Relaxed point defects in Si6Se (I-4m2)

Each is one defect in a periodic cell, named by the atoms that it adds and removes. Nearby atoms may have rearranged, and its site needn't be the most stable one. Unless it was free, the lattice is the bulk crystal's, which may come from another functional.

One Si vacancy (Se36Si215, charge -2), relaxed in r2SCAN+rVV10:
251
Lattice="11.4071 0 0 0 11.4071 0 5.7036 5.7036 40.8681" pbc="T T T"
Si 0.087 3.825 0.04
Si 7.661 3.83 0.007
Si 0.092 7.574 0.044
Si 7.669 7.573 0.01
Si 0.027 11.404 0.022
Si 3.819 11.402 0.01
Si 7.62 11.404 0.017
Si 4.009 3.966 0.251
Si 4.023 7.438 0.261
Si 3.817 1.902 1.35
Si 7.592 1.914 1.358
Si 11.419 1.905 1.375
Si 7.346 5.701 1.379
Si 11.501 5.699 1.439
Si 3.822 9.5 1.356
Si 7.594 9.49 1.361
Si 11.423 9.497 1.377
Si 4.752 5.705 2.047
Si 1.912 1.916 2.729
Si 5.684 1.908 2.733
Si 9.491 1.91 2.712
Si 2.161 5.706 2.713
Si 9.415 5.706 2.652
Si 1.915 9.494 2.732
Si 5.689 9.505 2.74
Si 9.494 9.503 2.713
Si 5.482 3.97 3.829
Si 5.496 7.442 3.84
Si 9.414 3.831 4.048
Si 9.418 7.582 4.049
Si 1.838 3.832 4.081
Si 1.845 7.579 4.084
Si 1.885 11.41 4.074
Si 5.684 11.412 4.08
Si 9.476 11.41 4.068
Si 7.415 3.873 5.273
Si 7.422 7.554 5.281
Si 3.751 3.797 5.411
Si 11.321 3.815 5.409
Si 3.758 7.622 5.414
Si 11.326 7.6 5.409
Si 3.776 11.412 5.441
Si 7.569 11.415 5.431
Si 11.376 11.412 5.425
Si 7.502 1.968 6.706
Si 7.51 5.71 6.725
Si 7.506 9.457 6.711
Si 3.747 1.913 6.79
Si 11.338 1.916 6.775
Si 3.739 5.709 6.768
Si 11.335 5.707 6.782
Si 3.747 9.505 6.792
Si 11.34 9.501 6.775
Si 1.834 1.912 8.141
Si 5.648 1.912 8.141
Si 9.407 1.933 8.099
Si 1.839 5.709 8.137
Si 5.638 5.709 8.134
Si 9.413 5.71 8.112
Si 1.835 9.507 8.142
Si 5.65 9.508 8.142
Si 9.41 9.487 8.101
Si 1.839 3.811 9.508
Si 5.645 3.812 9.507
Si 9.432 3.815 9.492
Si 1.839 7.607 9.508
Si 5.645 7.606 9.506
Si 9.432 7.604 9.493
Si 1.828 11.413 9.502
Si 5.65 11.414 9.502
Si 9.406 11.414 9.455
Si 11.315 11.415 10.839
Si 3.742 3.81 10.872
Si 7.543 3.812 10.876
Si 11.336 3.813 10.862
Si 3.743 7.611 10.872
Si 7.542 7.609 10.876
Si 11.337 7.608 10.862
Si 3.738 11.414 10.861
Si 7.542 11.415 10.873
Si 3.741 1.906 12.235
Si 7.545 1.909 12.243
Si 11.334 1.905 12.224
Si 3.743 5.711 12.242
Si 7.546 5.71 12.247
Si 11.343 5.711 12.237
Si 3.741 9.515 12.235
Si 7.544 9.513 12.241
Si 11.332 9.517 12.222
Si 5.641 1.908 13.608
Si 9.446 1.91 13.611
Si 13.24 1.907 13.595
Si 5.643 5.713 13.614
Si 9.448 5.712 13.614
Si 13.246 5.711 13.606
Si 5.642 9.514 13.608
Si 9.445 9.513 13.609
Si 13.239 9.517 13.594
Si 13.244 7.616 14.949
Si 13.246 11.415 14.947
Si 5.653 3.809 14.957
Si 9.445 3.81 14.96
Si 13.246 3.807 14.951
Si 5.647 7.615 14.959
Si 9.45 7.614 14.96
Si 5.647 11.415 14.955
Si 9.446 11.415 14.957
Se 3.745 3.807 16.354
Se 7.549 3.81 16.375
Se 11.349 3.808 16.363
Se 3.74 7.616 16.357
Se 7.549 7.614 16.368
Se 11.352 7.611 16.368
Se 3.741 11.414 16.355
Se 7.547 11.413 16.367
Se 11.351 11.412 16.36
Se 5.684 5.701 19.023
Se 9.49 5.701 19.008
Se 13.289 5.704 19.021
Se 5.682 9.505 19.018
Se 9.488 9.512 19.022
Se 13.292 9.505 19.023
Se 5.682 13.309 19.021
Se 9.489 13.301 19.023
Se 13.291 13.305 19.022
Si 3.784 5.705 20.423
Si 7.594 5.706 20.415
Si 11.387 5.702 20.419
Si 3.787 9.506 20.425
Si 7.586 9.501 20.418
Si 11.392 9.5 20.421
Si 3.785 13.304 20.426
Si 7.587 13.309 20.42
Si 11.392 13.313 20.424
Se 3.791 3.802 21.823
Se 7.589 3.806 21.82
Se 11.395 3.806 21.828
Se 3.789 7.605 21.827
Se 7.588 7.602 21.825
Se 11.397 7.6 21.826
Se 3.787 11.405 21.832
Se 7.596 11.404 21.816
Se 11.391 11.406 21.817
Se 5.737 5.703 24.485
Se 9.541 5.699 24.493
Se 13.339 5.701 24.488
Se 5.737 9.503 24.477
Se 9.542 9.507 24.484
Se 13.342 9.505 24.479
Se 5.737 13.301 24.487
Se 9.542 13.3 24.483
Se 13.343 13.301 24.483
Si 5.743 3.8 25.887
Si 9.547 3.793 25.892
Si 13.348 3.796 25.889
Si 5.743 7.606 25.889
Si 9.547 7.606 25.891
Si 13.348 7.606 25.889
Si 5.744 11.399 25.89
Si 9.547 11.404 25.896
Si 13.349 11.402 25.892
Si 3.844 3.8 27.238
Si 7.646 3.801 27.237
Si 11.451 3.801 27.242
Si 3.843 7.6 27.239
Si 7.646 7.599 27.238
Si 11.45 7.598 27.241
Si 3.844 11.405 27.24
Si 7.646 11.405 27.241
Si 11.452 11.403 27.246
Si 7.651 5.7 28.611
Si 11.457 5.7 28.617
Si 15.256 5.7 28.612
Si 7.651 9.501 28.608
Si 11.457 9.499 28.614
Si 15.255 9.501 28.608
Si 7.652 13.307 28.609
Si 11.456 13.308 28.613
Si 15.254 13.307 28.61
Si 5.751 5.7 29.982
Si 9.554 5.699 29.981
Si 13.361 5.7 29.989
Si 5.751 9.501 29.978
Si 9.554 9.5 29.979
Si 13.361 9.498 29.987
Si 5.751 13.306 29.978
Si 9.554 13.307 29.981
Si 13.359 13.308 29.988
Si 5.755 7.602 31.349
Si 5.753 11.403 31.344
Si 9.557 11.402 31.345
Si 5.755 15.205 31.349
Si 9.558 7.599 31.351
Si 13.369 7.598 31.364
Si 13.362 11.403 31.352
Si 9.558 15.206 31.352
Si 13.368 15.208 31.363
Si 7.657 7.6 32.718
Si 11.461 7.598 32.722
Si 15.276 7.596 32.736
Si 7.656 11.401 32.712
Si 11.459 11.402 32.716
Si 15.266 11.402 32.721
Si 7.656 15.204 32.718
Si 11.46 15.206 32.722
Si 15.275 15.207 32.735
Si 7.662 5.698 34.086
Si 11.466 5.698 34.095
Si 15.296 5.697 34.118
Si 7.66 9.502 34.084
Si 11.461 9.501 34.087
Si 15.275 9.504 34.097
Si 7.661 13.299 34.083
Si 11.461 13.301 34.086
Si 15.274 13.299 34.096
Si 5.799 5.696 35.504
Si 9.556 5.697 35.457
Si 13.377 5.697 35.456
Si 5.772 9.505 35.468
Si 9.559 9.503 35.453
Si 13.366 9.503 35.452
Si 5.772 13.297 35.467
Si 9.56 13.297 35.453
Si 13.366 13.3 35.451
Si 9.557 7.601 36.818
Si 13.371 7.601 36.816
Si 5.794 11.401 36.846
Si 9.57 11.4 36.826
Si 13.366 11.401 36.821
Si 9.559 15.199 36.818
Si 13.372 15.199 36.818
Si 5.796 7.621 36.858
Si 5.8 15.177 36.861
Si 11.46 7.605 38.167
Si 15.274 7.609 38.183
Si 7.7 7.653 38.247
Si 7.697 11.4 38.233
Si 11.468 11.401 38.193
Si 15.278 11.401 38.175
Si 11.46 15.197 38.169
Si 15.276 15.193 38.184
Si 7.706 15.143 38.252
Si 7.637 5.695 39.526
Si 11.432 5.698 39.517
Si 15.238 5.697 39.533
Si 11.451 9.486 39.546
Si 15.289 9.51 39.548
Si 11.459 13.314 39.548
Si 15.297 13.293 39.549
Si 7.786 9.556 39.676
Si 7.793 13.238 39.685

One Si vacancy (Se36Si215, charge -4), relaxed in r2SCAN+rVV10:
251
Lattice="11.4071 0 0 0 11.4071 0 5.7036 5.7036 40.8681" pbc="T T T"
Si 0.001 0 0.001
Si 3.803 0 0
Si 7.605 0 0
Si 0.001 3.802 0
Si 3.803 3.802 0
Si 7.605 3.802 0
Si 0.001 7.604 0
Si 3.803 7.604 -0.001
Si 7.605 7.604 -0.001
Si 3.803 1.901 1.372
Si 7.604 1.901 1.372
Si 11.407 1.901 1.372
Si 3.803 5.703 1.371
Si 7.604 5.703 1.371
Si 11.407 5.703 1.371
Si 3.803 9.505 1.371
Si 7.604 9.505 1.371
Si 11.407 9.505 1.371
Si 1.902 1.902 2.743
Si 5.704 1.902 2.745
Si 9.505 1.902 2.743
Si 1.902 5.704 2.742
Si 5.704 5.704 2.743
Si 9.505 5.705 2.742
Si 1.902 9.506 2.743
Si 5.704 9.506 2.743
Si 9.505 9.507 2.742
Si 1.903 3.803 4.114
Si 5.705 3.804 4.116
Si 9.506 3.804 4.114
Si 1.903 7.605 4.114
Si 5.705 7.605 4.115
Si 9.506 7.606 4.114
Si 1.903 11.407 4.114
Si 5.705 11.407 4.115
Si 9.506 11.408 4.114
Si 3.803 3.803 5.487
Si 7.606 3.803 5.488
Si 11.408 3.802 5.484
Si 3.803 7.604 5.487
Si 7.606 7.605 5.487
Si 11.408 7.605 5.484
Si 3.803 11.406 5.487
Si 7.606 11.406 5.487
Si 11.408 11.407 5.484
Si 3.803 1.901 6.858
Si 7.605 1.901 6.859
Si 11.407 1.901 6.855
Si 3.803 5.704 6.86
Si 7.606 5.704 6.86
Si 11.408 5.703 6.855
Si 3.803 9.505 6.86
Si 7.605 9.505 6.86
Si 11.407 9.506 6.856
Si 1.9 1.901 8.227
Si 5.704 1.902 8.23
Si 9.508 1.901 8.227
Si 1.9 5.703 8.228
Si 5.704 5.704 8.231
Si 9.51 5.704 8.228
Si 1.899 9.506 8.229
Si 5.704 9.507 8.232
Si 9.509 9.506 8.228
Si 1.898 3.802 9.599
Si 5.704 3.802 9.602
Si 9.508 3.802 9.599
Si 1.898 7.604 9.599
Si 5.704 7.605 9.603
Si 9.51 7.605 9.599
Si 1.899 11.407 9.599
Si 5.704 11.409 9.602
Si 9.509 11.407 9.599
Si 3.799 3.8 10.969
Si 7.608 3.8 10.969
Si 11.407 3.801 10.974
Si 3.797 7.604 10.968
Si 7.61 7.603 10.968
Si 11.407 7.603 10.978
Si 3.799 11.407 10.969
Si 7.608 11.407 10.969
Si 11.407 11.407 10.974
Si 3.797 1.9 12.342
Si 7.611 1.9 12.342
Si 11.408 1.9 12.347
Si 3.795 5.702 12.337
Si 7.609 5.702 12.339
Si 11.406 5.699 12.349
Si 3.798 9.505 12.338
Si 7.612 9.505 12.337
Si 11.41 9.507 12.349
Si 5.701 5.706 13.693
Si 9.504 5.695 13.721
Si 13.308 5.698 13.719
Si 5.706 9.506 13.694
Si 9.508 9.513 13.717
Si 13.311 9.517 13.721
Si 5.705 13.308 13.699
Si 9.51 13.309 13.72
Si 13.306 13.31 13.72
Si 5.7 3.81 15.041
Si 5.705 7.606 15.042
Si 5.708 11.401 15.045
Si 9.505 3.797 15.085
Si 13.307 3.801 15.082
Si 9.506 7.605 15.058
Si 13.308 7.608 15.059
Si 9.507 11.41 15.081
Si 13.313 11.415 15.086
Se 3.808 7.611 16.447
Se 7.601 7.597 16.448
Se 3.812 3.791 16.456
Se 7.589 3.77 16.457
Se 11.407 3.78 16.488
Se 11.407 7.607 16.46
Se 3.818 11.44 16.464
Se 7.598 11.415 16.459
Se 11.408 11.433 16.485
Se 5.699 5.719 19.048
Se 9.48 5.738 19.023
Se 13.308 5.705 19.037
Se 5.711 9.502 19.043
Se 13.332 9.498 19.043
Se 13.447 13.275 19.046
Se 9.505 9.523 19.059
Se 5.71 13.314 19.062
Se 9.388 13.354 19.075
Si 3.789 13.295 20.342
Si 3.78 5.69 20.427
Si 7.615 5.703 20.43
Si 3.801 9.519 20.435
Si 7.62 9.538 20.438
Si 7.625 13.336 20.351
Si 11.386 5.691 20.506
Si 11.427 9.521 20.53
Se 3.794 3.808 21.813
Se 7.581 3.834 21.835
Se 11.373 3.915 21.765
Se 3.812 7.602 21.816
Se 7.598 7.616 21.814
Se 11.406 7.597 21.807
Se 11.447 11.262 21.834
Se 3.82 11.393 21.831
Se 7.611 11.418 21.825
Se 5.711 5.707 24.419
Se 9.537 5.717 24.408
Se 13.299 5.709 24.41
Se 5.698 9.502 24.419
Se 9.517 9.495 24.411
Se 13.275 9.49 24.403
Se 5.705 13.31 24.406
Se 9.531 13.31 24.38
Se 13.286 13.308 24.38
Si 5.704 3.802 25.81
Si 9.511 3.805 25.783
Si 13.306 3.8 25.787
Si 5.704 7.604 25.824
Si 9.499 7.605 25.825
Si 13.316 7.601 25.822
Si 5.701 11.409 25.808
Si 9.507 11.408 25.784
Si 13.301 11.403 25.78
Si 3.795 3.801 27.15
Si 7.614 3.804 27.147
Si 11.407 3.799 27.148
Si 3.792 11.405 27.146
Si 7.611 11.408 27.147
Si 11.406 11.409 27.146
Si 3.804 7.602 27.173
Si 7.604 7.606 27.174
Si 11.408 7.603 27.168
Si 7.607 5.699 28.529
Si 11.408 5.698 28.526
Si 15.212 5.696 28.531
Si 7.607 9.513 28.529
Si 11.409 9.511 28.525
Si 15.21 9.51 28.528
Si 7.609 13.309 28.518
Si 11.408 13.307 28.52
Si 15.208 13.306 28.518
Si 5.706 5.698 29.9
Si 9.509 5.7 29.899
Si 13.309 5.7 29.899
Si 5.705 9.511 29.899
Si 9.509 9.51 29.899
Si 13.308 9.51 29.898
Si 5.705 13.308 29.89
Si 9.508 13.308 29.894
Si 13.309 13.308 29.894
Si 5.704 7.605 31.265
Si 9.506 7.605 31.266
Si 13.307 7.605 31.266
Si 5.704 11.41 31.268
Si 9.507 11.409 31.269
Si 13.308 11.41 31.269
Si 5.704 15.205 31.268
Si 9.506 15.207 31.269
Si 13.308 15.207 31.269
Si 7.604 7.604 32.637
Si 11.407 7.605 32.638
Si 15.209 7.605 32.636
Si 7.605 11.408 32.639
Si 11.408 11.409 32.64
Si 15.21 11.409 32.639
Si 7.605 15.206 32.639
Si 11.407 15.207 32.64
Si 15.21 15.207 32.639
Si 7.604 5.702 34.008
Si 11.408 5.703 34.009
Si 15.211 5.703 34.008
Si 7.605 9.505 34.008
Si 11.408 9.506 34.01
Si 15.211 9.506 34.008
Si 7.606 13.307 34.012
Si 11.408 13.308 34.013
Si 15.21 13.308 34.012
Si 5.704 5.703 35.381
Si 9.505 5.702 35.38
Si 13.309 5.703 35.38
Si 5.704 9.505 35.381
Si 9.506 9.505 35.381
Si 13.31 9.505 35.38
Si 5.704 13.307 35.384
Si 9.506 13.307 35.384
Si 13.309 13.308 35.384
Si 5.703 7.604 36.753
Si 9.505 7.603 36.753
Si 13.308 7.604 36.752
Si 5.703 11.406 36.754
Si 9.505 11.405 36.754
Si 13.308 11.406 36.754
Si 5.703 15.209 36.754
Si 9.505 15.209 36.754
Si 13.308 15.21 36.754
Si 7.604 7.605 38.125
Si 11.407 7.604 38.123
Si 15.209 7.605 38.125
Si 7.604 11.406 38.126
Si 11.407 11.406 38.125
Si 15.209 11.407 38.126
Si 7.604 15.21 38.126
Si 11.406 15.211 38.125
Si 15.209 15.21 38.126
Si 7.605 5.704 39.497
Si 11.408 5.704 39.496
Si 15.21 5.704 39.497
Si 7.605 9.505 39.497
Si 11.408 9.505 39.496
Si 15.21 9.505 39.497
Si 7.605 13.308 39.497
Si 11.408 13.308 39.495
Si 15.21 13.308 39.497

One Si vacancy (Se36Si215, charge -1, atomic moments summing to 0.4 μB), relaxed in r2SCAN+rVV10:
251
Lattice="11.4071 0 0 0 11.4071 0 5.7036 5.7036 40.8681" pbc="T T T"
Si 7.62 0.011 0.01
Si 0.062 3.818 0.038
Si 7.638 3.839 0.022
Si 0.089 7.578 0.039
Si 7.669 7.597 0
Si 0.022 11.401 0.018
Si 3.819 11.405 -0.001
Si 3.959 3.939 0.228
Si 4.03 7.439 0.243
Si 3.805 1.897 1.37
Si 7.588 1.919 1.362
Si 11.409 1.899 1.373
Si 7.367 5.736 1.378
Si 11.49 5.698 1.422
Si 3.822 9.501 1.354
Si 7.608 9.508 1.354
Si 11.423 9.497 1.374
Si 4.752 5.703 2.044
Si 1.894 1.9 2.734
Si 5.681 1.906 2.734
Si 9.486 1.91 2.714
Si 2.136 5.669 2.71
Si 9.419 5.71 2.668
Si 1.915 9.489 2.726
Si 5.698 9.51 2.719
Si 9.501 9.507 2.715
Si 5.472 3.968 3.845
Si 5.541 7.468 3.86
Si 1.835 3.81 4.09
Si 9.413 3.829 4.05
Si 1.865 7.568 4.065
Si 9.441 7.59 4.052
Si 1.881 11.397 4.078
Si 5.682 11.409 4.089
Si 9.479 11.412 4.069
Si 7.416 3.877 5.279
Si 7.459 7.554 5.302
Si 3.744 3.784 5.424
Si 11.315 3.814 5.417
Si 3.764 7.592 5.406
Si 11.348 7.59 5.408
Si 3.773 11.4 5.441
Si 7.572 11.414 5.431
Si 11.375 11.408 5.428
Si 7.498 1.967 6.708
Si 7.516 5.708 6.738
Si 7.512 9.465 6.72
Si 3.749 1.898 6.796
Si 11.341 1.913 6.778
Si 3.742 5.696 6.779
Si 11.342 5.706 6.787
Si 3.76 9.49 6.783
Si 11.353 9.495 6.772
Si 1.835 1.909 8.145
Si 5.649 1.908 8.146
Si 9.407 1.934 8.097
Si 1.841 5.705 8.146
Si 5.64 5.706 8.142
Si 9.42 5.707 8.12
Si 1.846 9.496 8.139
Si 5.653 9.501 8.145
Si 9.421 9.481 8.101
Si 1.842 3.807 9.514
Si 5.647 3.809 9.512
Si 9.435 3.812 9.496
Si 1.841 7.603 9.514
Si 5.646 7.603 9.513
Si 9.435 7.603 9.498
Si 1.837 11.407 9.498
Si 5.65 11.41 9.504
Si 9.41 11.412 9.45
Si 11.32 11.412 10.834
Si 3.744 3.809 10.876
Si 7.545 3.809 10.878
Si 11.339 3.811 10.865
Si 3.743 7.609 10.877
Si 7.545 7.609 10.877
Si 11.338 7.607 10.866
Si 3.741 11.413 10.866
Si 7.546 11.41 10.869
Si 3.743 1.906 12.239
Si 7.546 1.904 12.239
Si 11.336 1.901 12.222
Si 3.744 5.709 12.247
Si 7.547 5.71 12.247
Si 11.341 5.709 12.24
Si 3.741 9.514 12.239
Si 7.545 9.512 12.242
Si 11.332 9.518 12.223
Si 5.645 1.908 13.608
Si 9.446 1.908 13.608
Si 13.24 1.905 13.595
Si 5.645 5.712 13.614
Si 9.446 5.711 13.615
Si 13.245 5.713 13.606
Si 5.642 9.516 13.608
Si 9.445 9.514 13.61
Si 13.238 9.519 13.595
Si 13.249 3.808 14.948
Si 13.244 7.618 14.949
Si 13.245 11.416 14.949
Si 5.639 3.809 14.958
Si 9.457 3.808 14.959
Si 5.646 7.615 14.958
Si 9.448 7.614 14.96
Si 5.648 11.416 14.957
Si 9.446 11.415 14.957
Se 3.737 3.806 16.362
Se 7.548 3.807 16.353
Se 11.358 3.808 16.364
Se 3.74 7.618 16.355
Se 7.547 7.615 16.365
Se 11.351 7.614 16.362
Se 3.741 11.416 16.353
Se 7.548 11.416 16.365
Se 11.349 11.415 16.359
Se 5.68 5.699 19.022
Se 9.482 5.704 19.016
Se 13.283 5.704 19.023
Se 5.678 9.502 19.016
Se 9.481 9.51 19.022
Se 13.285 9.502 19.022
Se 5.678 13.314 19.019
Se 9.483 13.301 19.022
Se 13.285 13.309 19.019
Si 3.78 5.702 20.424
Si 7.585 5.703 20.422
Si 11.382 5.702 20.423
Si 3.782 9.51 20.423
Si 7.58 9.504 20.421
Si 11.385 9.503 20.423
Si 3.779 13.303 20.423
Si 7.581 13.307 20.421
Si 11.387 13.31 20.423
Se 3.788 3.798 21.824
Se 7.581 3.801 21.825
Se 11.391 3.802 21.829
Se 3.781 7.606 21.824
Se 7.586 7.604 21.826
Se 11.391 7.602 21.828
Se 3.781 11.406 21.834
Se 7.592 11.406 21.824
Se 11.385 11.406 21.824
Se 5.744 5.695 24.483
Se 9.548 5.7 24.48
Se 13.348 5.698 24.482
Se 5.745 9.502 24.494
Se 9.548 9.497 24.494
Se 13.348 9.501 24.491
Se 5.746 13.306 24.482
Se 9.551 13.307 24.497
Se 13.348 13.306 24.488
Si 5.75 3.797 25.891
Si 9.554 3.805 25.894
Si 13.355 3.8 25.891
Si 5.75 7.595 25.889
Si 9.554 7.594 25.895
Si 13.355 7.597 25.89
Si 5.75 11.408 25.892
Si 9.555 11.401 25.895
Si 13.354 11.404 25.892
Si 3.85 7.601 27.239
Si 7.651 7.602 27.24
Si 11.458 7.601 27.243
Si 3.849 11.402 27.241
Si 7.653 11.403 27.241
Si 11.458 11.403 27.246
Si 3.85 15.205 27.24
Si 7.653 15.204 27.24
Si 11.457 15.204 27.243
Si 7.656 5.699 28.608
Si 11.461 5.699 28.613
Si 15.26 5.7 28.609
Si 7.656 9.501 28.611
Si 11.462 9.5 28.616
Si 15.259 9.5 28.611
Si 7.653 13.304 28.611
Si 11.462 13.305 28.616
Si 15.26 13.304 28.61
Si 5.756 5.7 29.978
Si 9.557 5.7 29.979
Si 13.364 5.7 29.985
Si 5.754 9.501 29.979
Si 9.558 9.5 29.981
Si 13.365 9.498 29.989
Si 5.753 13.307 29.981
Si 9.557 13.306 29.98
Si 13.365 13.307 29.988
Si 5.758 7.6 31.348
Si 9.56 7.598 31.349
Si 5.755 11.403 31.345
Si 9.558 11.403 31.345
Si 9.558 15.207 31.349
Si 13.371 7.596 31.362
Si 13.365 11.403 31.352
Si 5.756 15.208 31.35
Si 13.369 15.21 31.36
Si 7.658 7.6 32.717
Si 11.462 7.597 32.719
Si 15.277 7.595 32.735
Si 7.656 11.404 32.711
Si 11.46 11.403 32.713
Si 15.268 11.403 32.72
Si 7.657 15.208 32.718
Si 11.461 15.208 32.718
Si 15.273 15.212 32.736
Si 7.658 5.701 34.089
Si 11.465 5.699 34.093
Si 15.29 5.7 34.123
Si 7.659 9.504 34.08
Si 11.461 9.502 34.081
Si 15.273 9.504 34.092
Si 7.659 13.303 34.081
Si 11.46 13.304 34.081
Si 15.272 13.302 34.093
Si 9.558 9.507 35.446
Si 13.363 9.506 35.446
Si 9.558 13.301 35.447
Si 13.362 13.303 35.446
Si 5.793 5.698 35.508
Si 9.554 5.701 35.455
Si 13.368 5.704 35.462
Si 5.769 9.508 35.462
Si 5.768 13.299 35.462
Si 9.551 7.609 36.813
Si 13.359 7.614 36.822
Si 5.784 11.404 36.839
Si 9.564 11.404 36.817
Si 13.363 11.404 36.813
Si 9.555 15.202 36.812
Si 13.369 15.201 36.814
Si 5.783 7.63 36.857
Si 5.797 15.176 36.861
Si 7.692 7.646 38.238
Si 11.443 7.621 38.175
Si 15.26 7.616 38.185
Si 7.688 11.404 38.22
Si 11.462 11.415 38.179
Si 15.269 11.405 38.17
Si 7.706 15.143 38.249
Si 11.456 15.212 38.161
Si 15.271 15.197 38.181
Si 7.632 5.696 39.525
Si 11.432 5.71 39.515
Si 15.236 5.702 39.528
Si 15.267 9.521 39.549
Si 11.463 13.327 39.534
Si 15.298 13.295 39.541
Si 11.441 9.519 39.552
Si 7.745 9.557 39.654
Si 7.789 13.234 39.679
